Relaxed structures from a DFT study of the hcp Ru(0001) / 7 atomic planes of hcp Ti(0001) / hcp Ru(0001) junction

They can include metastable forms and reference structures, such as a clean host or a free molecule. Learned potentials proposed many of the starting structures, and made any amorphous part.

One of the parted halves (Ru80Ti91), relaxed in r2SCAN with the first 32 atoms held:
171
Lattice="10.7396 0 0 -5.3698 9.3007 0 0 0 49" pbc="T T F"
Ru 0 1.55 6.5
Ru 2.685 1.55 6.5
Ru 5.37 1.55 6.5
Ru 8.055 1.55 6.5
Ru -1.342 3.875 6.5
Ru 1.342 3.875 6.5
Ru 4.027 3.875 6.5
Ru 6.712 3.875 6.5
Ru -2.685 6.2 6.5
Ru 0 6.2 6.5
Ru 2.685 6.2 6.5
Ru 5.37 6.2 6.5
Ru -4.027 8.526 6.5
Ru -1.342 8.526 6.5
Ru 1.342 8.526 6.5
Ru 4.027 8.526 6.5
Ru 0 0 8.639
Ru 2.685 0 8.639
Ru 5.37 0 8.639
Ru 8.055 0 8.639
Ru -1.342 2.325 8.639
Ru 1.342 2.325 8.639
Ru 4.027 2.325 8.639
Ru 6.712 2.325 8.639
Ru -2.685 4.65 8.639
Ru 0 4.65 8.639
Ru 2.685 4.65 8.639
Ru 5.37 4.65 8.639
Ru -4.027 6.976 8.639
Ru -1.342 6.976 8.639
Ru 1.342 6.976 8.639
Ru 4.027 6.976 8.639
Ru 8.055 1.55 10.75
Ru 2.687 1.549 10.784
Ru 5.361 1.538 10.77
Ru 0.012 1.554 10.77
Ru -1.348 3.888 10.772
Ru 1.342 3.877 10.783
Ru 4.025 3.874 10.783
Ru 6.702 3.884 10.77
Ru -2.692 6.206 10.781
Ru -0.001 6.197 10.784
Ru 2.688 6.199 10.783
Ru 5.369 6.203 10.785
Ru -4.019 8.528 10.781
Ru -1.343 8.516 10.782
Ru 1.34 8.513 10.77
Ru 4.042 8.523 10.771
Ru 6.692 2.328 12.85
Ru 0.019 0.017 12.89
Ru 2.703 0.001 12.923
Ru -1.33 2.342 12.852
Ru 1.355 2.325 12.911
Ru 4.041 2.311 12.906
Ru -0.017 4.647 12.908
Ru 2.685 4.65 12.91
Ru 5.364 4.661 12.912
Ru 8.032 4.656 12.891
Ru -4.035 6.988 12.924
Ru -1.348 6.959 12.924
Ru 1.338 6.964 12.912
Ru 4.034 6.993 12.906
Ru 0.008 9.277 12.89
Ru 2.696 9.282 12.851
Ru 8.05 1.55 14.865
Ru 5.408 1.474 15.076
Ru -0.02 1.648 15.079
Ru 2.714 1.564 15.123
Ru 6.631 3.807 15.081
Ru -1.429 3.874 15.082
Ru 1.345 3.905 15.072
Ru 3.996 3.857 15.071
Ru -2.737 6.196 15.071
Ru 0 6.166 15.126
Ru 2.713 6.181 15.073
Ru 5.343 6.22 15.122
Ru -1.311 8.48 15.069
Ru 1.444 8.491 15.079
Ru -4.002 8.573 15.069
Ru 4.074 8.603 15.077
Ti 3.084 0.121 17.2
Ti 0.238 0.701 17.229
Ti 8.08 1.543 17.163
Ti 5.098 2.334 17.248
Ti 2.227 2.971 17.242
Ti -0.502 3.734 17.245
Ti 7.347 4.487 17.229
Ti 4.393 5.076 17.236
Ti 1.478 5.895 17.239
Ti -1.421 6.577 17.2
Ti 6.425 7.246 17.204
Ti 3.506 7.872 17.244
Ti 0.507 8.753 17.229
Ti 4.751 0.597 19.544
Ti 1.873 1.309 19.526
Ti -1.009 2.037 19.505
Ti 6.818 2.735 19.503
Ti -1.834 4.894 19.543
Ti 6.003 5.597 19.524
Ti 0.224 7.032 19.525
Ti -2.669 7.748 19.485
Ti 5.18 8.451 19.542
Ti 2.295 9.166 19.505
Ti 3.918 3.451 19.559
Ti 1.054 4.191 19.559
Ti 3.129 6.296 19.558
Ti 3.108 0.111 21.829
Ti 0.222 0.84 21.823
Ti 8.072 1.545 21.795
Ti 5.186 2.262 21.832
Ti 2.291 2.972 21.842
Ti -0.603 3.687 21.833
Ti 7.238 4.399 21.822
Ti 4.357 5.125 21.843
Ti 1.46 5.838 21.841
Ti -1.426 6.561 21.826
Ti 6.427 7.264 21.826
Ti 3.526 7.987 21.831
Ti 0.648 8.696 21.823
Ti 4.766 0.59 24.125
Ti 1.872 1.307 24.126
Ti -1.021 2.019 24.122
Ti 6.838 2.736 24.124
Ti 3.943 3.45 24.131
Ti 1.049 4.169 24.132
Ti -1.844 4.888 24.124
Ti 6.011 5.598 24.125
Ti 3.115 6.319 24.131
Ti 0.225 7.034 24.126
Ti -2.668 7.746 24.118
Ti 5.184 8.46 24.125
Ti 2.29 9.183 24.122
Ti 3.117 0.113 26.393
Ti 0.227 0.832 26.394
Ti 8.077 1.544 26.392
Ti 5.184 2.259 26.394
Ti 2.294 2.974 26.398
Ti -0.603 3.689 26.392
Ti 7.249 4.408 26.394
Ti 4.359 5.123 26.396
Ti 1.465 5.837 26.397
Ti -1.424 6.553 26.393
Ti 6.423 7.267 26.393
Ti 3.53 7.986 26.393
Ti 0.641 8.7 26.393
Ti 4.769 0.589 28.759
Ti 1.884 1.304 28.763
Ti -1.01 2.023 28.762
Ti 6.841 2.736 28.756
Ti 3.948 3.46 28.762
Ti 1.051 4.166 28.758
Ti -1.834 4.886 28.759
Ti 6.007 5.6 28.764
Ti 3.123 6.311 28.76
Ti 0.231 7.033 28.762
Ti -2.662 7.744 28.757
Ti 5.186 8.465 28.756
Ti 2.291 9.178 28.761
Ti 3.12 0.111 30.899
Ti 0.229 0.83 30.898
Ti 8.076 1.548 30.898
Ti 5.187 2.261 30.89
Ti 2.294 2.98 30.894
Ti -0.597 3.694 30.898
Ti 7.251 4.405 30.891
Ti 4.357 5.125 30.906
Ti 1.468 5.835 30.894
Ti -1.424 6.556 30.896
Ti 6.424 7.274 30.894
Ti 3.534 7.985 30.89
Ti 0.641 8.703 30.899

One of the parted halves (Ru80Ti91, net moment 14.7 μB), relaxed in r2SCAN with the first 32 atoms held:
171
Lattice="10.7396 0 0 -5.3698 9.3007 0 0 0 49" pbc="T T F"
Ru 0 1.55 6.5
Ru 2.685 1.55 6.5
Ru 5.37 1.55 6.5
Ru 8.055 1.55 6.5
Ru -1.342 3.875 6.5
Ru 1.342 3.875 6.5
Ru 4.027 3.875 6.5
Ru 6.712 3.875 6.5
Ru -2.685 6.2 6.5
Ru 0 6.2 6.5
Ru 2.685 6.2 6.5
Ru 5.37 6.2 6.5
Ru -4.027 8.526 6.5
Ru -1.342 8.526 6.5
Ru 1.342 8.526 6.5
Ru 4.027 8.526 6.5
Ru 0 0 8.639
Ru 2.685 0 8.639
Ru 5.37 0 8.639
Ru 8.055 0 8.639
Ru -1.342 2.325 8.639
Ru 1.342 2.325 8.639
Ru 4.027 2.325 8.639
Ru 6.712 2.325 8.639
Ru -2.685 4.65 8.639
Ru 0 4.65 8.639
Ru 2.685 4.65 8.639
Ru 5.37 4.65 8.639
Ru -4.027 6.976 8.639
Ru -1.342 6.976 8.639
Ru 1.342 6.976 8.639
Ru 4.027 6.976 8.639
Ru 8.054 1.549 10.749
Ru 2.687 1.55 10.784
Ru 5.361 1.537 10.771
Ru 0.012 1.554 10.769
Ru -1.349 3.889 10.77
Ru 1.341 3.877 10.783
Ru 4.024 3.874 10.783
Ru 6.702 3.883 10.769
Ru -2.693 6.206 10.781
Ru -0.003 6.198 10.784
Ru 2.687 6.2 10.782
Ru 5.368 6.202 10.784
Ru -4.02 8.529 10.781
Ru -1.344 8.516 10.781
Ru 1.339 8.513 10.77
Ru 4.041 8.523 10.771
Ru 6.693 2.326 12.85
Ru 0.016 0.017 12.89
Ru 2.701 0.002 12.923
Ru -1.33 2.343 12.85
Ru 1.355 2.326 12.91
Ru 4.04 2.311 12.905
Ru -0.019 4.648 12.905
Ru 2.684 4.65 12.91
Ru 5.363 4.66 12.911
Ru 8.031 4.657 12.888
Ru -1.35 6.96 12.923
Ru 1.335 6.965 12.912
Ru 4.033 6.992 12.907
Ru 6.702 6.989 12.923
Ru 0.006 9.277 12.891
Ru 2.695 9.281 12.851
Ru 8.056 1.548 14.864
Ru 5.411 1.474 15.077
Ru 2.714 1.564 15.121
Ru -0.02 1.652 15.074
Ru 6.63 3.803 15.077
Ru -1.435 3.876 15.073
Ru 1.34 3.909 15.072
Ru 3.994 3.859 15.07
Ru -2.743 6.197 15.071
Ru -0.008 6.168 15.125
Ru 2.709 6.182 15.071
Ru 5.338 6.215 15.122
Ru -1.317 8.482 15.067
Ru 1.438 8.491 15.083
Ru -4.007 8.575 15.068
Ru 4.072 8.596 15.08
Ti 3.043 0.124 17.198
Ti 0.191 0.708 17.229
Ti 8.014 1.559 17.162
Ti 5.047 2.341 17.242
Ti 2.184 2.973 17.237
Ti -0.542 3.739 17.244
Ti 7.305 4.502 17.227
Ti 4.347 5.087 17.237
Ti 1.442 5.906 17.236
Ti -1.458 6.585 17.2
Ti 6.38 7.257 17.201
Ti 3.461 7.889 17.246
Ti 0.468 8.761 17.224
Ti 4.704 0.606 19.539
Ti 1.823 1.322 19.522
Ti -1.063 2.047 19.501
Ti 6.766 2.748 19.503
Ti -1.882 4.905 19.542
Ti 5.954 5.608 19.523
Ti 0.175 7.044 19.522
Ti -2.72 7.759 19.483
Ti 5.131 8.46 19.543
Ti 2.243 9.178 19.503
Ti 3.866 3.461 19.556
Ti 1.006 4.201 19.556
Ti 3.079 6.309 19.556
Ti 3.049 0.125 21.824
Ti 0.163 0.854 21.819
Ti 8.014 1.557 21.791
Ti 5.127 2.273 21.829
Ti 2.232 2.986 21.838
Ti -0.661 3.7 21.829
Ti 7.179 4.412 21.818
Ti 4.299 5.138 21.84
Ti 1.4 5.851 21.838
Ti -1.486 6.575 21.823
Ti 6.368 7.275 21.824
Ti 3.466 8.001 21.828
Ti 0.589 8.709 21.819
Ti 4.698 0.606 24.122
Ti 1.804 1.324 24.124
Ti -1.089 2.036 24.12
Ti 6.77 2.752 24.121
Ti 3.876 3.467 24.13
Ti 0.981 4.186 24.129
Ti -1.911 4.905 24.122
Ti 5.943 5.614 24.124
Ti 3.047 6.335 24.129
Ti 0.157 7.05 24.124
Ti -2.735 7.763 24.116
Ti 5.117 8.478 24.122
Ti 2.222 9.201 24.121
Ti 3.043 0.131 26.389
Ti 0.15 0.847 26.389
Ti 7.999 1.563 26.388
Ti 5.109 2.277 26.391
Ti 2.217 2.993 26.395
Ti -0.677 3.709 26.389
Ti 7.173 4.423 26.39
Ti 4.282 5.14 26.393
Ti 1.389 5.855 26.393
Ti -1.502 6.57 26.39
Ti 6.347 7.287 26.39
Ti 3.456 8.004 26.39
Ti 0.564 8.717 26.389
Ti 4.686 0.614 28.77
Ti 1.799 1.327 28.77
Ti -1.092 2.045 28.77
Ti 6.753 2.76 28.77
Ti 3.863 3.478 28.772
Ti 0.969 4.19 28.771
Ti -1.921 4.906 28.77
Ti 5.926 5.622 28.77
Ti 3.036 6.336 28.771
Ti 0.145 7.052 28.771
Ti -2.746 7.768 28.77
Ti 5.1 8.484 28.771
Ti 2.209 9.198 28.769
Ti 3.034 0.136 30.948
Ti 0.144 0.853 30.946
Ti 7.993 1.566 30.944
Ti 5.1 2.282 30.946
Ti 2.208 2.997 30.946
Ti -0.685 3.714 30.948
Ti 7.164 4.429 30.946
Ti 4.275 5.145 30.95
Ti 1.383 5.859 30.947
Ti -1.509 6.575 30.946
Ti 6.339 7.291 30.946
Ti 3.447 8.006 30.946
Ti 0.556 8.722 30.946

One of the parted halves (Ru80), relaxed in r2SCAN with the first 32 atoms held:
80
Lattice="10.7396 0 0 -5.3698 9.3007 0 0 0 49" pbc="T T F"
Ru -0.748 1.347 39.6
Ru 1.937 1.347 39.6
Ru 4.621 1.347 39.6
Ru 7.306 1.347 39.6
Ru -2.091 3.672 39.6
Ru 0.594 3.672 39.6
Ru 3.279 3.672 39.6
Ru 5.964 3.672 39.6
Ru -3.433 5.997 39.6
Ru -0.748 5.997 39.6
Ru 1.937 5.997 39.6
Ru 4.621 5.997 39.6
Ru -4.776 8.322 39.6
Ru -2.091 8.322 39.6
Ru 0.594 8.322 39.6
Ru 3.279 8.322 39.6
Ru 0.594 0.572 41.739
Ru 3.279 0.572 41.739
Ru 5.964 0.572 41.739
Ru 8.649 0.572 41.739
Ru -0.748 2.897 41.739
Ru 1.937 2.897 41.739
Ru 4.621 2.897 41.739
Ru 7.306 2.897 41.739
Ru -2.091 5.222 41.739
Ru 0.594 5.222 41.739
Ru 3.279 5.222 41.739
Ru 5.964 5.222 41.739
Ru -3.433 7.547 41.739
Ru -0.748 7.547 41.739
Ru 1.937 7.547 41.739
Ru 4.621 7.547 41.739
Ru 0.594 0.57 33.241
Ru 3.279 0.57 33.242
Ru 5.964 0.571 33.241
Ru 8.649 0.571 33.242
Ru -0.749 2.896 33.241
Ru 1.936 2.895 33.241
Ru 4.621 2.896 33.241
Ru 7.307 2.895 33.241
Ru -2.091 5.221 33.241
Ru 0.594 5.221 33.241
Ru 3.279 5.221 33.241
Ru 5.964 5.221 33.242
Ru -3.434 7.546 33.241
Ru -0.748 7.546 33.241
Ru 1.936 7.546 33.241
Ru 4.621 7.546 33.241
Ru -0.748 1.346 35.304
Ru 1.936 1.347 35.305
Ru 4.622 1.346 35.304
Ru 7.306 1.347 35.305
Ru -2.091 3.672 35.305
Ru 0.594 3.672 35.304
Ru 3.279 3.672 35.305
Ru 5.964 3.671 35.304
Ru -3.433 5.997 35.304
Ru -0.748 5.997 35.304
Ru 1.937 5.997 35.304
Ru 4.621 5.997 35.304
Ru -4.776 8.322 35.305
Ru -2.091 8.322 35.304
Ru 0.594 8.322 35.305
Ru 3.279 8.322 35.304
Ru 0.594 0.57 37.46
Ru 3.279 0.57 37.46
Ru 5.964 0.57 37.46
Ru 8.648 0.57 37.46
Ru -0.749 2.895 37.46
Ru 1.936 2.895 37.46
Ru 4.621 2.895 37.46
Ru 7.306 2.896 37.46
Ru -2.091 5.221 37.46
Ru 0.594 5.221 37.46
Ru 3.279 5.221 37.46
Ru 5.963 5.221 37.46
Ru -3.434 7.546 37.46
Ru -0.749 7.546 37.46
Ru 1.936 7.546 37.46
Ru 4.621 7.546 37.46
